Relaxed structures from a DFT study of gaseous RuO(OH)2; name: dihydroxooxoruthenium

They can include metastable forms and fragments. An ion may have rearranged or come apart. Learned potentials proposed many of the starting structures.

The neutral form of RuO(OH)2 (2 H, 3 O and 1 Ru atoms, triplet), relaxed in ωB97X-D3(BJ):
6
pbc="F F F"
Ru -0.019 -0.424 0.134
O -0.087 -1.997 0.637
O 1.222 0.105 -1.148
H 0.937 0.114 -2.068
O -1.181 0.844 0.846
H -0.872 1.358 1.599

The cation of RuO(OH)2 (2 H, 3 O and 1 Ru atoms, charge +1, doublet), relaxed in ωB97X-D3(BJ):
6
pbc="F F F"
Ru -0.286 -0.672 0.034
O 0.285 -1.876 0.913
O 0.56 -0.111 -1.429
H 1.343 0.446 -1.571
O -1.112 0.714 0.791
H -0.79 1.499 1.263

The anion of RuO(OH)2 (2 H, 3 O and 1 Ru atoms, charge -1, doublet), relaxed in ωB97X-D3(BJ):
6
pbc="F F F"
Ru 0.44 -0.026 0.289
O 1.417 0.789 1.375
O -0.998 -1.153 0.885
H -1.783 -0.602 0.975
O 0.715 0.116 -1.607
H 0.21 0.876 -1.918
